Relaxed structures from a DFT study of CH3CC adsorbed on Co/Si-terminated CoSi(100)

They can include metastable forms and reference structures, such as a clean host or a free molecule. Learned potentials proposed many of the starting structures, and made any amorphous part.

A slab (C3Co48H3Si48), relaxed in rev-vdW-DF2 with the first 48 atoms held:
102
Lattice="12.4992 0 0 -3.1248 9.3744 0 0 0 25" pbc="T T F"
Co 0 2.219 6
Co 6.25 2.219 6
Co 3.125 5.344 6
Co 9.374 5.344 6
Co 0 8.469 6
Co 6.25 8.469 6
Si 0.983 0 6.055
Si 7.232 0 6.055
Si 4.107 3.125 6.055
Si 10.357 3.125 6.055
Si 0.983 6.25 6.055
Si 7.232 6.25 6.055
Si 4.687 0.58 6.874
Si 10.937 0.58 6.874
Co 2.468 1.562 6.929
Co 8.718 1.562 6.929
Si 1.562 3.704 6.874
Si 7.812 3.704 6.874
Co -0.657 4.687 6.929
Co 5.593 4.687 6.929
Si -1.562 6.829 6.874
Si 4.687 6.829 6.874
Co 2.468 7.812 6.929
Co 8.718 7.812 6.929
Co 4.687 2.468 8.21
Co 10.937 2.468 8.21
Co 1.562 5.593 8.21
Co 7.812 5.593 8.21
Co -1.562 8.718 8.21
Co 4.687 8.718 8.21
Si 0.58 1.562 8.264
Si 6.829 1.562 8.264
Si 3.704 4.687 8.264
Si 9.954 4.687 8.264
Si 0.58 7.812 8.264
Si 6.829 7.812 8.264
Co 5.344 0 9.139
Co 11.594 0 9.139
Si 3.125 0.983 9.084
Si 9.374 0.983 9.084
Co 2.219 3.125 9.139
Co 8.469 3.125 9.139
Si 0 4.107 9.084
Si 6.25 4.107 9.084
Co -0.906 6.25 9.139
Co 5.344 6.25 9.139
Si 3.125 7.232 9.084
Si 9.374 7.232 9.084
Co 0.001 2.225 10.435
Co 6.249 2.212 10.423
Co 3.145 5.33 10.41
Co 9.38 5.346 10.42
Si 0.998 6.216 10.444
Co 0.008 8.46 10.426
Co 6.263 8.467 10.43
Si 0.986 0.015 10.519
Si 7.235 0.006 10.49
Si 4.102 3.119 10.492
Si 10.351 3.131 10.51
Si 7.233 6.254 10.496
Si 4.667 0.581 11.323
Si 10.938 0.582 11.306
Co 8.722 1.534 11.313
Si 1.541 3.69 11.308
Si 7.81 3.687 11.3
Co -0.67 4.696 11.341
Co 5.607 4.656 11.309
Si -1.565 6.833 11.298
Si 4.702 6.821 11.297
Co 2.524 7.79 11.261
Co 8.748 7.798 11.31
Co 2.468 1.55 11.352
Co 4.734 2.5 12.623
Co 10.98 2.499 12.636
Co 1.607 5.604 12.573
Co 7.85 5.602 12.607
Si 0.688 7.689 12.583
Co 4.713 8.739 12.623
Co -1.484 8.696 12.706
Si 3.734 4.698 12.819
Si 6.845 7.812 12.848
Si 6.828 1.515 12.861
Si 0.61 1.591 12.907
Si 9.995 4.682 12.895
Co 8.449 3.067 13.395
Co 5.34 6.201 13.396
Co 8.459 9.332 13.411
Si 9.465 0.95 13.47
Co 2.139 3.215 13.466
Si 6.342 4.063 13.475
Si 0.036 4.167 13.545
Co -0.915 6.316 13.488
Si 3.217 7.175 13.472
Si 9.376 7.179 13.457
Co 2.141 9.276 13.451
Si 3.183 1.288 13.674
C 0.148 8.847 14.053
C -0.756 7.902 14.621
C -1.362 8.128 15.978
H -2.287 7.56 16.14
H -1.549 9.203 16.156
H -0.63 7.789 16.732

A slab (C3Co48H3Si48), relaxed in rev-vdW-DF2 with the first 48 atoms held:
102
Lattice="12.4992 0 0 -3.1248 9.3744 0 0 0 25" pbc="T T F"
Co 0 2.219 6
Co 6.25 2.219 6
Co 3.125 5.344 6
Co 9.374 5.344 6
Co 0 8.469 6
Co 6.25 8.469 6
Si 0.983 0 6.055
Si 7.232 0 6.055
Si 4.107 3.125 6.055
Si 10.357 3.125 6.055
Si 0.983 6.25 6.055
Si 7.232 6.25 6.055
Si 4.687 0.58 6.874
Si 10.937 0.58 6.874
Co 2.468 1.562 6.929
Co 8.718 1.562 6.929
Si 1.562 3.704 6.874
Si 7.812 3.704 6.874
Co -0.657 4.687 6.929
Co 5.593 4.687 6.929
Si -1.562 6.829 6.874
Si 4.687 6.829 6.874
Co 2.468 7.812 6.929
Co 8.718 7.812 6.929
Co 4.687 2.468 8.21
Co 10.937 2.468 8.21
Co 1.562 5.593 8.21
Co 7.812 5.593 8.21
Co -1.562 8.718 8.21
Co 4.687 8.718 8.21
Si 0.58 1.562 8.264
Si 6.829 1.562 8.264
Si 3.704 4.687 8.264
Si 9.954 4.687 8.264
Si 0.58 7.812 8.264
Si 6.829 7.812 8.264
Co 5.344 0 9.139
Co 11.594 0 9.139
Si 3.125 0.983 9.084
Si 9.374 0.983 9.084
Co 2.219 3.125 9.139
Co 8.469 3.125 9.139
Si 0 4.107 9.084
Si 6.25 4.107 9.084
Co -0.906 6.25 9.139
Co 5.344 6.25 9.139
Si 3.125 7.232 9.084
Si 9.374 7.232 9.084
Co 0.012 2.214 10.426
Co 6.268 2.235 10.431
Co 3.141 5.339 10.425
Co 9.392 5.338 10.415
Co 0.008 8.466 10.428
Co 6.259 8.461 10.423
Si 7.232 0.001 10.482
Si 4.116 3.127 10.494
Si 10.36 3.124 10.494
Si 0.984 6.25 10.496
Si 7.227 6.237 10.496
Si -2.143 9.372 10.495
Si 4.689 0.578 11.302
Si 10.946 0.564 11.3
Co 2.485 1.54 11.309
Co 8.735 1.529 11.304
Si 1.564 3.695 11.299
Si 7.834 3.696 11.297
Co -0.631 4.66 11.311
Si -1.556 6.817 11.303
Si 4.694 6.822 11.324
Co 2.474 7.8 11.301
Co 8.728 7.774 11.309
Co 5.609 4.68 11.385
Co 4.741 2.484 12.615
Co 10.988 2.481 12.605
Co 1.633 5.631 12.625
Co 7.85 5.594 12.603
Co -1.527 8.736 12.616
Co 4.721 8.748 12.599
Si 3.725 4.656 12.762
Si 9.987 4.675 12.846
Si 0.604 7.81 12.847
Si 6.826 7.787 12.794
Si 0.607 1.536 12.85
Si 6.865 1.549 12.859
Co 2.207 3.081 13.402
Co 8.499 3.063 13.385
Co -0.905 6.197 13.405
Co 2.198 9.345 13.421
Co 8.445 9.299 13.409
Si 9.47 0.934 13.461
Si 3.211 0.959 13.471
Si 0.104 4.074 13.471
Si 9.465 7.171 13.464
Si 3.181 7.257 13.461
Si 6.384 3.98 13.577
Co 5.294 6.254 13.58
C 5.726 4.918 15.005
C 5.242 5.987 15.527
C 4.801 6.742 16.705
H 3.702 6.83 16.709
H 5.202 7.767 16.685
H 5.117 6.249 17.637

A slab (C3Co48H3Si48), relaxed in rev-vdW-DF2 with the first 48 atoms held:
102
Lattice="12.4992 0 0 -3.1248 9.3744 0 0 0 25" pbc="T T F"
Co 0 2.219 6
Co 6.25 2.219 6
Co 3.125 5.344 6
Co 9.374 5.344 6
Co 0 8.469 6
Co 6.25 8.469 6
Si 0.983 0 6.055
Si 7.232 0 6.055
Si 4.107 3.125 6.055
Si 10.357 3.125 6.055
Si 0.983 6.25 6.055
Si 7.232 6.25 6.055
Si 4.687 0.58 6.874
Si 10.937 0.58 6.874
Co 2.468 1.562 6.929
Co 8.718 1.562 6.929
Si 1.562 3.704 6.874
Si 7.812 3.704 6.874
Co -0.657 4.687 6.929
Co 5.593 4.687 6.929
Si -1.562 6.829 6.874
Si 4.687 6.829 6.874
Co 2.468 7.812 6.929
Co 8.718 7.812 6.929
Co 4.687 2.468 8.21
Co 10.937 2.468 8.21
Co 1.562 5.593 8.21
Co 7.812 5.593 8.21
Co -1.562 8.718 8.21
Co 4.687 8.718 8.21
Si 0.58 1.562 8.264
Si 6.829 1.562 8.264
Si 3.704 4.687 8.264
Si 9.954 4.687 8.264
Si 0.58 7.812 8.264
Si 6.829 7.812 8.264
Co 5.344 0 9.139
Co 11.594 0 9.139
Si 3.125 0.983 9.084
Si 9.374 0.983 9.084
Co 2.219 3.125 9.139
Co 8.469 3.125 9.139
Si 0 4.107 9.084
Si 6.25 4.107 9.084
Co -0.906 6.25 9.139
Co 5.344 6.25 9.139
Si 3.125 7.232 9.084
Si 9.374 7.232 9.084
Co 0.015 2.219 10.431
Co 6.259 2.208 10.427
Co 3.138 5.35 10.428
Co 9.384 5.338 10.425
Co 0.007 8.465 10.416
Co 6.267 8.465 10.423
Si 0.982 0.003 10.5
Si 4.108 3.12 10.487
Si 10.358 3.125 10.492
Si 7.236 6.248 10.495
Si 0.987 6.252 10.492
Si 4.111 9.372 10.483
Si 4.68 0.555 11.329
Si 10.943 0.571 11.306
Co 2.475 1.541 11.324
Co 8.738 1.533 11.302
Si 1.565 3.711 11.297
Si 7.816 3.689 11.301
Co -0.644 4.668 11.308
Co 5.61 4.659 11.299
Si -1.565 6.823 11.3
Si 4.706 6.818 11.299
Co 2.483 7.813 11.338
Co 8.744 7.789 11.312
Co 4.695 2.451 12.587
Co 10.972 2.493 12.614
Co 1.612 5.633 12.622
Co 7.852 5.6 12.611
Co 4.745 8.732 12.598
Co -1.504 8.756 12.627
Si 6.85 1.503 12.793
Si 0.591 7.79 12.768
Si 6.871 7.791 12.843
Si 0.591 1.567 12.867
Si 3.752 4.663 12.854
Si 9.971 4.662 12.853
Co 2.192 3.119 13.397
Co 8.431 3.053 13.412
Co -0.925 6.207 13.404
Co 5.361 6.185 13.395
Co 8.459 9.325 13.411
Si 9.466 0.94 13.472
Si 6.318 4.037 13.459
Si 0.081 4.091 13.463
Si 3.27 7.154 13.476
Si 9.468 7.2 13.471
Si 3.073 1.001 13.588
Co 2.292 9.228 13.565
C 4.141 0.491 14.975
C 5.251 0.121 15.5
H 7.067 0.494 16.517
C 2.998 9.318 16.665
H 3.268 8.258 16.792
H 5.639 0.304 17.585

A slab (C3Co48H3Si48), relaxed in rev-vdW-DF2 with the first 48 atoms held:
102
Lattice="12.4992 0 0 -3.1248 9.3744 0 0 0 25" pbc="T T F"
Co 0 2.219 6
Co 6.25 2.219 6
Co 3.125 5.344 6
Co 9.374 5.344 6
Co 0 8.469 6
Co 6.25 8.469 6
Si 0.983 0 6.055
Si 7.232 0 6.055
Si 4.107 3.125 6.055
Si 10.357 3.125 6.055
Si 0.983 6.25 6.055
Si 7.232 6.25 6.055
Si 4.687 0.58 6.874
Si 10.937 0.58 6.874
Co 2.468 1.562 6.929
Co 8.718 1.562 6.929
Si 1.562 3.704 6.874
Si 7.812 3.704 6.874
Co -0.657 4.687 6.929
Co 5.593 4.687 6.929
Si -1.562 6.829 6.874
Si 4.687 6.829 6.874
Co 2.468 7.812 6.929
Co 8.718 7.812 6.929
Co 4.687 2.468 8.21
Co 10.937 2.468 8.21
Co 1.562 5.593 8.21
Co 7.812 5.593 8.21
Co -1.562 8.718 8.21
Co 4.687 8.718 8.21
Si 0.58 1.562 8.264
Si 6.829 1.562 8.264
Si 3.704 4.687 8.264
Si 9.954 4.687 8.264
Si 0.58 7.812 8.264
Si 6.829 7.812 8.264
Co 5.344 0 9.139
Co 11.594 0 9.139
Si 3.125 0.983 9.084
Si 9.374 0.983 9.084
Co 2.219 3.125 9.139
Co 8.469 3.125 9.139
Si 0 4.107 9.084
Si 6.25 4.107 9.084
Co -0.906 6.25 9.139
Co 5.344 6.25 9.139
Si 3.125 7.232 9.084
Si 9.374 7.232 9.084
Co 0.016 2.22 10.42
Co 6.262 2.216 10.424
Co 3.128 5.347 10.413
Co 9.39 5.35 10.425
Co 0.004 8.468 10.425
Co 6.262 8.454 10.429
Si 7.234 0.003 10.476
Si 4.108 3.134 10.495
Si 10.361 3.137 10.489
Si 7.239 6.24 10.523
Si 0.982 6.257 10.492
Si -2.149 9.367 10.508
Si 4.689 0.574 11.302
Si 10.949 0.599 11.273
Co 2.482 1.536 11.309
Co 8.739 1.542 11.287
Si 1.58 3.698 11.296
Si 7.812 3.689 11.299
Co -0.616 4.665 11.298
Co 5.609 4.675 11.316
Si -1.562 6.82 11.312
Si 4.683 6.814 11.304
Co 2.477 7.795 11.309
Co 8.722 7.772 11.382
Co 4.728 2.491 12.606
Co 10.994 2.521 12.603
Co 1.63 5.622 12.605
Co -1.509 8.743 12.63
Co 4.694 8.742 12.584
Co 7.955 5.531 12.665
Si 6.863 1.537 12.837
Si 10.048 4.652 12.833
Si 0.619 7.809 12.842
Si 6.821 7.941 12.811
Si 0.633 1.583 12.868
Si 3.761 4.704 12.855
Co 11.585 0.042 13.344
Co 2.241 3.096 13.391
Co 8.452 3.058 13.4
Co -0.869 6.199 13.387
Co 2.214 9.331 13.414
Si 3.219 0.956 13.473
Si 9.463 0.984 13.459
Si 6.313 4.038 13.483
Si 0.125 4.083 13.468
Co 5.355 6.245 13.47
Si 3.203 7.208 13.489
Si 9.513 7.251 13.588
C 6.949 6.421 14.28
C 8.258 6.314 14.689
H 9.726 5.213 15.841
C 8.681 5.55 15.919
H 8.031 4.678 16.098
H 8.606 6.216 16.795
